Relaxed surfaces of Al3Ga5Zn4O16 (R-3m)

Miller indices refer to the conventional cell with roughly a = 5.8 Å, c = 28.6 Å. A slab's termination, or an adsorbate's site, needn't be the most stable one. Unless it was free, the lattice is the bulk crystal's, which may come from another functional.

A (10-14) slab (9 Al, 15 Ga, 48 O and 12 Zn atoms), relaxed in r2SCAN with the first 40 atoms held:
84
Lattice="5.812 0 0 0 11.6744 0 0 0 26.5222" pbc="T T F"
O 2.906 0.157 11.13
O 2.906 2.838 11.111
O 2.906 6.052 11.089
O 2.906 8.594 11.148
Ga 1.453 1.497 11.213
Ga 4.359 1.497 11.213
Al 1.453 7.334 11.213
Al 4.359 7.334 11.213
O 0 0.156 11.315
O 0 2.837 11.297
O 0 6.074 11.279
O 0 8.616 11.338
Zn 2.906 4.45 12.214
Zn 2.906 10.215 12.265
O 1.307 7.376 13.132
O 4.505 7.376 13.132
O 1.322 1.472 13.188
O 4.49 1.472 13.188
Ga 0 0.002 13.288
Ga 0 2.944 13.272
Ga 0 5.885 13.256
Al 0 8.781 13.272
O 1.322 4.415 13.356
O 4.49 4.415 13.356
O 1.307 10.186 13.413
O 4.505 10.186 13.413
Zn 2.906 1.437 14.331
Zn 2.906 7.347 14.28
O 0 3.05 15.248
O 0 5.731 15.23
O 0 8.946 15.207
Ga 1.453 4.39 15.332
Ga 4.359 4.39 15.332
Al 1.453 10.228 15.332
Al 4.359 10.228 15.332
O 0 11.488 15.266
O 2.906 3.05 15.434
O 2.906 5.731 15.415
O 2.906 8.967 15.397
O 2.906 11.51 15.456
O 0 3.313 7.044
O 0 5.679 7.007
O 2.906 3.283 7.176
Al 1.446 4.506 7.255
Al 4.366 4.506 7.255
O 2.906 5.727 7.298
Zn 0 1.872 8.195
Zn 0 7.025 8.274
O 1.62 10.228 8.983
O 4.192 10.228 8.983
Ga 2.906 2.965 9.069
O 1.594 4.495 9.132
O 4.218 4.495 9.132
Al 2.906 5.906 9.141
O 1.6 1.448 9.185
O 4.212 1.448 9.185
Ga 2.906 8.868 9.245
Ga 2.906 11.602 9.214
O 1.608 7.347 9.285
O 4.204 7.347 9.285
Zn 0 10.214 10.084
Zn 0 4.45 10.221
Zn 0 7.346 16.299
Zn 0 1.429 16.51
Al 2.906 0.081 17.256
Ga 2.906 2.793 17.338
O 1.605 10.312 17.275
O 4.207 10.312 17.275
O 1.596 4.324 17.368
O 4.216 4.324 17.368
O 1.569 7.321 17.424
O 4.243 7.321 17.424
Ga 2.906 8.792 17.434
O 1.657 1.383 17.536
O 4.155 1.383 17.536
Ga 2.906 5.836 17.48
Zn 0 9.926 18.284
Zn 0 4.768 18.36
O 2.906 6.067 19.403
Ga 1.44 7.357 19.416
Ga 4.372 7.357 19.416
O 2.906 8.645 19.365
O 0 8.623 19.612
O 0 6.099 19.658

A (11-20) slab (12 Al, 20 Ga, 64 O and 16 Zn atoms), relaxed in r2SCAN:
112
Lattice="10.0667 0 0 3.3556 9.5526 0 0 0 25.855" pbc="T T F"
O 7.571 3.936 6.899
O 8.978 0.924 7.002
O 10.647 5.791 7.193
Ga 9.099 4.679 7.299
O 9.43 8.664 7.356
Al 7.597 0.114 7.52
Zn 10.064 1.637 8.361
Zn 6.727 3.054 8.35
O 4.775 3.43 8.483
O 3.261 5.804 8.462
Ga 10.044 7.181 8.461
O 1.914 1.239 8.632
O 10.118 3.676 8.603
Ga 11.668 4.922 8.599
O 6.877 8.608 8.638
O 8.531 5.978 8.662
O 11.574 8.422 8.725
O 6.678 1.05 8.786
Ga 3.343 2.354 8.837
Zn 6.835 6.771 8.761
Zn 3.22 7.626 8.829
Al 8.498 9.417 8.797
O 2.532 3.719 9.848
Ga 4.227 4.785 9.776
O 4.177 1.034 9.901
O 10.786 5.964 9.933
Al 5.878 9.543 9.896
O 9.388 8.431 10.025
O 7.632 3.621 10.142
Ga 9.235 4.772 10.102
O 5.774 5.908 10.06
O 4.312 8.495 10.1
O 9.163 1.047 10.201
Al 10.929 9.525 10.191
O 1.721 0.972 11.432
Zn 1.649 2.923 11.447
O 5.001 3.737 11.381
O 3.506 5.949 11.383
Ga 5.036 7.18 11.45
O 6.551 8.45 11.428
Al 0.04 0.032 11.482
Zn 5.107 1.785 11.49
Ga 8.408 2.354 11.466
O 9.907 3.629 11.54
Ga 6.691 4.726 11.454
O 8.356 5.804 11.541
Zn 11.732 6.596 11.529
O 6.917 1.059 11.578
Zn 8.39 7.768 11.568
O 11.798 8.558 11.564
O 5.776 5.908 12.744
O 4.311 8.481 12.73
Al 2.577 0.004 12.839
O 9.193 1.075 12.814
O 7.601 3.598 12.82
Ga 4.138 4.759 12.823
Al 7.61 0.004 13.016
O 4.159 1.075 13.041
O 2.567 3.598 13.035
Ga 9.171 4.759 13.032
O 10.809 5.908 13.111
O 9.345 8.481 13.125
O 1.883 1.059 14.277
O 4.874 3.629 14.315
O 3.323 5.804 14.314
Zn 6.699 6.596 14.326
Zn 3.357 7.768 14.287
O 6.765 8.558 14.291
Al 5.074 0.032 14.373
O 6.754 0.972 14.423
Zn 10.141 1.785 14.365
Ga 3.375 2.354 14.389
Zn 6.682 2.923 14.408
Ga 11.724 4.726 14.401
Ga 10.069 7.18 14.405
O 11.585 8.45 14.427
O 10.034 3.737 14.474
O 8.54 5.949 14.472
O 4.13 1.047 15.654
O 2.598 3.621 15.713
Al 5.896 9.525 15.664
Ga 4.202 4.772 15.753
O 10.807 5.908 15.795
O 4.355 8.431 15.83
O 9.346 8.495 15.755
O 5.752 5.964 15.922
O 9.21 1.034 15.954
O 7.565 3.719 16.007
Al 10.912 9.543 15.959
Ga 9.26 4.785 16.079
Ga 8.377 2.354 17.018
Zn 8.253 7.626 17.026
O 1.645 1.05 17.069
Zn 11.868 6.771 17.094
O 6.541 8.422 17.13
Al 3.465 9.417 17.058
O 6.947 1.239 17.223
O 3.498 5.978 17.193
O 11.91 8.608 17.217
O 5.084 3.676 17.252
Ga 6.635 4.922 17.256
O 9.808 3.43 17.372
O 8.295 5.804 17.393
Ga 5.011 7.181 17.394
Zn 5.03 1.637 17.494
Zn 1.693 3.054 17.505
Al 2.564 0.114 18.335
O 4.397 8.664 18.499
Ga 4.065 4.679 18.556
O 5.614 5.791 18.662
O 3.944 0.924 18.853
O 2.537 3.936 18.956

A (10-11) slab (9 Al, 15 Ga, 48 O and 12 Zn atoms), relaxed in r2SCAN with the first 37 atoms held:
84
Lattice="5.812 0 0 -2.906 9.6988 0 0 0 28.8124" pbc="T T F"
Ga 2.906 2.615 11.394
O 1.584 3.988 11.927
O 4.228 3.988 11.927
O 0 9.026 11.971
O 2.906 8.965 12.153
Zn 0 7.098 12.31
Al 1.453 0.435 12.628
Al 4.359 0.435 12.628
Ga 2.906 5.285 12.628
Zn 0 3.471 12.947
O 2.906 1.604 13.104
O 0 1.543 13.286
O -1.584 6.581 13.329
O 1.584 6.581 13.329
Ga 2.906 7.955 13.863
O -1.599 9.357 14.383
O 1.599 9.357 14.383
O 2.906 4.542 14.462
O 0 4.463 14.63
Zn 2.906 2.597 14.804
Al 0 0.871 15.107
Ga -1.453 5.72 15.107
Ga 1.453 5.72 15.107
Zn 0 8.843 15.41
O 2.906 6.977 15.584
O 1.307 2.083 15.831
O 4.505 2.083 15.831
O 0 6.898 15.752
Ga 0 3.485 16.351
O 0 0.198 16.929
O -1.322 4.859 16.885
O 1.322 4.859 16.885
O 2.906 0.137 17.11
Zn 2.906 7.969 17.267
Al 1.453 1.306 17.586
Al 4.359 1.306 17.586
Ga 0 6.155 17.586
O 1.274 3.356 6.738
O 2.924 8.217 7.113
O 0.022 8.231 7.253
Zn 2.991 6.409 7.508
Ga 0.226 4.402 7.686
Al -1.494 9.197 7.828
Al 1.523 9.219 7.831
Zn 2.328 2.505 8.019
O 0.018 0.694 8.119
O -1.222 5.557 8.109
O 2.885 0.719 8.336
O 1.395 5.77 8.343
Ga 0.042 7.104 8.841
O 0.025 3.642 9.455
O -1.292 8.431 9.5
O 1.311 8.487 9.515
O 2.89 3.576 9.61
Zn -0.03 1.655 9.807
Ga 4.374 4.778 10.129
Ga 1.464 4.848 10.189
Al -0.001 9.694 10.21
O -0.021 6.082 10.535
Zn 2.914 7.95 10.537
O 2.94 5.997 10.718
O 1.592 1.213 10.85
O 4.206 1.219 10.862
O -0.02 2.473 18.045
Zn 2.9 4.416 17.973
O 2.897 2.435 18.142
O -1.326 7.465 18.209
O 1.302 7.472 18.19
Ga 0.064 8.759 18.867
O 1.627 0.494 19.311
O 4.199 0.576 19.365
O -0.064 5.421 19.476
O 2.927 5.358 19.647
Al 2.842 1.845 19.903
Zn -0.169 3.473 19.889
Ga -1.529 6.698 19.977
Zn 2.912 9.513 20.1
Ga 1.381 6.582 20.537
O 1.476 2.769 20.623
O -0.059 7.81 20.552
O 2.889 7.756 20.682
O 3.981 2.957 20.79
Ga 2.581 4.164 21.163
O 1.656 5.448 21.976

A (10-17) slab (12 Al, 20 Ga, 64 O and 16 Zn atoms), relaxed in r2SCAN with the first 41 atoms held:
112
Lattice="5.812 0 0 -2.906 15.1388 0 0 0 26.8215" pbc="T T F"
Ga 0 6.696 11.368
O 0 12.737 11.677
O 1.307 5.295 11.893
O 4.505 5.295 11.893
O 2.906 12.787 11.856
Zn 2.906 8.36 11.98
Al 0 3.905 12.14
Ga -1.453 11.474 12.14
Ga 1.453 11.474 12.14
Zn 0 14.588 12.3
O 1.307 2.514 12.387
O 4.505 2.514 12.387
O 0 10.162 12.424
O 2.906 10.212 12.603
Ga 0 1.114 12.912
O 0 7.052 13.322
O -1.584 14.865 13.408
O 1.584 14.865 13.408
Zn 2.906 2.799 13.499
O 2.906 7.125 13.499
Al 1.453 5.857 13.728
Al 4.359 5.857 13.728
Ga 2.906 13.427 13.728
O 0 4.59 13.957
Zn 0 8.915 13.956
O -1.584 11.988 14.047
O 1.584 11.988 14.047
O 2.906 4.662 14.134
Ga 2.906 10.6 14.544
O 0 1.503 14.853
O 2.906 1.553 15.032
O -1.599 9.2 15.069
O 1.599 9.2 15.069
Zn 0 12.265 15.156
Ga 1.453 0.24 15.316
Ga 4.359 0.24 15.316
Al 2.906 7.81 15.316
Zn 0 3.354 15.476
O 1.599 6.419 15.563
O 4.214 6.419 15.563
O 2.906 14.066 15.6
O 2.906 14.349 6.94
O 0 14.502 7.242
Al -1.47 13.28 7.54
Al 1.47 13.28 7.54
O 1.579 4.024 7.584
O 4.233 4.024 7.584
Ga 2.906 5.248 7.621
O 2.906 12.103 7.677
Zn 0 0.811 7.82
O 0 12.119 7.783
Ga 2.906 2.748 8.249
O 2.906 8.722 8.422
O 1.593 1.438 8.715
O 4.219 1.438 8.715
Zn 0 4.396 8.719
O 0 8.846 8.677
Zn 2.906 10.673 8.909
Ga -1.455 7.724 9.017
Ga 1.455 7.724 9.017
Al 0 15.12 8.977
O 2.906 6.273 9.123
O 0 6.307 9.246
O -1.311 13.828 9.338
O 1.311 13.828 9.338
Ga 0 12.304 9.691
O 2.906 3.194 10.143
O -1.351 10.934 10.217
O 1.351 10.934 10.217
O 0 3.252 10.315
Zn 2.906 14.022 10.397
Ga 0 9.579 10.525
Al 1.45 1.963 10.58
Al 4.362 1.963 10.58
O 2.906 0.749 10.791
Zn 2.906 5.01 10.846
O 0 0.794 10.946
O -1.323 8.038 10.891
O 1.323 8.038 10.891
O 0 14.137 15.718
Ga 2.906 5.045 16.103
O 1.588 3.636 16.546
O 4.224 3.636 16.546
O 2.906 10.958 16.476
O 0 10.971 16.575
Zn 0 6.656 16.75
Al -1.461 9.747 16.894
Al 1.461 9.747 16.894
Ga 2.906 2.204 16.984
O 2.906 8.492 17.147
O 1.606 0.735 17.284
O 4.206 0.735 17.284
O 0 8.542 17.288
Zn 2.906 12.794 17.271
Ga 0 14.36 17.64
Zn 0 1.338 18.135
O 2.906 5.447 18.092
O -1.238 13.08 18.195
O 1.238 13.08 18.195
O 0 5.425 18.269
Al 0 11.714 18.282
Ga 1.402 4.148 18.439
Ga 4.41 4.148 18.439
O -1.287 10.404 18.7
O 1.287 10.404 18.7
O 2.906 2.99 18.779
Zn 2.906 7.183 18.855
O 0 2.981 19.014
Ga 0 8.791 19.224
Zn 2.906 9.594 19.574
O -1.558 8.122 19.906
O 1.558 8.122 19.906

A (10-14) slab (18 Al, 30 Ga, 96 O and 24 Zn atoms), relaxed in r2SCAN:
168
Lattice="11.624 0 0 0 11.6744 0 0 0 26.5771" pbc="T T F"
O 7.472 4.43 6.945
O 9.982 4.43 6.951
O 7.509 10.394 7.038
O 9.945 10.393 7.044
Ga 8.726 5.896 7.137
Ga 8.727 2.984 7.213
O 7.451 7.391 7.153
O 10.002 7.391 7.161
Ga 8.727 8.894 7.174
Al 8.726 0.101 7.329
O 7.465 1.502 7.32
O 9.987 1.501 7.327
Zn 6.142 4.406 8.244
Zn 11.301 4.406 8.261
Zn 6.117 10.355 8.265
Zn 11.326 10.353 8.284
O 2.902 6.063 8.999
O 2.902 8.651 8.968
O 2.902 0.352 9.144
O 2.901 2.775 9.097
O 8.721 6.012 9.129
Ga 7.244 7.364 9.067
Ga 10.195 7.364 9.078
O 8.721 8.703 9.148
O 0.085 0.318 9.237
O 5.725 0.32 9.216
O 8.721 0.271 9.207
Al 7.246 1.57 9.157
Al 10.194 1.568 9.167
O 8.722 2.831 9.208
O 0.064 6.038 9.219
O 5.746 6.039 9.196
Ga 1.549 7.357 9.238
Ga 4.257 7.358 9.225
O 0.069 8.692 9.209
O 5.742 8.692 9.187
O 0.064 2.835 9.308
O 5.747 2.835 9.289
Al 1.558 1.572 9.365
Al 4.248 1.573 9.354
Zn 2.904 10.3 10.019
Zn 2.903 4.441 10.094
Zn 8.721 10.302 10.232
Zn 8.722 4.445 10.279
O 7.08 1.592 11.086
O 10.354 1.592 11.102
O 7.099 7.349 11.092
O 10.335 7.349 11.108
Ga 0.02 0.099 11.248
Ga 5.791 0.093 11.22
O 1.305 1.606 11.196
O 4.508 1.606 11.181
Ga 5.794 5.881 11.222
O 1.332 7.351 11.173
O 4.48 7.351 11.158
Ga 0.019 8.819 11.23
Ga 5.792 8.826 11.201
Al 0.014 3.002 11.276
Al 5.797 3.007 11.251
Ga 0.017 5.888 11.251
O 1.339 10.295 11.305
O 4.468 10.295 11.29
O 7.1 10.297 11.296
O 10.339 10.297 11.311
O 1.322 4.405 11.375
O 4.485 4.404 11.357
O 7.096 4.401 11.361
O 10.343 4.401 11.379
Zn 8.713 1.561 12.198
Zn 8.712 7.323 12.214
Zn 2.911 1.559 12.318
Zn 2.912 7.32 12.318
O 0.003 3.161 13.202
O 5.809 3.167 13.164
O 0.005 5.703 13.241
O 5.807 5.694 13.2
O 0.005 8.938 13.222
O 5.807 8.944 13.18
O 0.006 11.617 13.223
O 5.806 11.614 13.183
O 8.713 3.178 13.336
Al 1.464 4.441 13.288
Al 4.359 4.441 13.289
Al 7.254 4.44 13.289
Al 10.171 4.441 13.289
Ga 1.465 10.276 13.283
Ga 4.359 10.278 13.289
Ga 7.253 10.28 13.294
Ga 10.171 10.278 13.289
O 2.911 3.187 13.377
O 2.909 5.714 13.413
O 8.715 5.72 13.375
O 2.912 8.941 13.394
O 8.712 8.939 13.354
O 2.911 11.612 13.398
O 8.713 11.618 13.355
Zn 5.806 1.561 14.259
Zn 5.807 7.322 14.26
Zn 0.006 1.558 14.363
Zn 0.005 7.321 14.379
O 1.622 4.481 15.216
O 4.233 4.477 15.22
O 7.396 4.477 15.202
O 9.999 4.481 15.198
Ga 8.699 0.062 15.348
Ga 8.701 2.994 15.326
Al 2.921 5.875 15.326
Al 8.704 5.879 15.301
Ga 8.698 8.782 15.329
O 1.618 10.258 15.281
O 4.25 10.261 15.287
O 7.379 10.261 15.272
O 10.003 10.259 15.266
Ga 2.926 0.055 15.376
O 4.238 1.531 15.419
O 7.386 1.53 15.404
Ga 2.924 3 15.355
O 4.21 7.275 15.396
O 7.413 7.276 15.381
Ga 2.927 8.788 15.357
O 1.619 1.533 15.486
O 10.007 1.532 15.469
O 1.638 7.289 15.491
O 9.988 7.289 15.475
Zn 11.62 4.436 16.298
Zn 11.621 10.254 16.345
Zn 5.815 4.441 16.483
Zn 5.814 10.255 16.558
Al 4.47 7.309 17.223
Al 7.16 7.309 17.212
Ga 7.169 1.524 17.339
O 2.971 6.046 17.288
O 8.654 6.047 17.269
O 8.633 8.563 17.34
O 2.976 0.189 17.39
O 8.649 0.189 17.368
O 11.621 0.178 17.429
Ga 4.461 1.523 17.352
O 2.972 2.842 17.381
O 8.654 2.844 17.359
O 11.621 2.869 17.448
O 11.62 6.051 17.369
Al 1.472 7.312 17.42
Al 10.148 7.313 17.41
O 5.816 8.529 17.434
O 2.993 8.562 17.361
O 11.621 8.61 17.37
Ga 1.474 1.517 17.51
Ga 10.147 1.518 17.499
O 5.817 6.107 17.48
O 5.816 0.23 17.609
O 5.816 2.818 17.578
Zn 2.576 4.475 18.333
Zn 9.041 4.475 18.316
Zn 2.601 10.201 18.312
Zn 9.016 10.203 18.293
Al 11.616 8.78 19.248
O 1.253 7.38 19.257
O 10.355 7.38 19.25
O 1.267 1.491 19.424
O 10.34 1.491 19.416
Ga 11.616 2.986 19.44
Ga 11.615 5.897 19.364
Ga 11.615 11.662 19.404
O 1.209 10.162 19.539
O 10.397 10.162 19.533
O 1.246 4.451 19.632
O 10.36 4.451 19.626
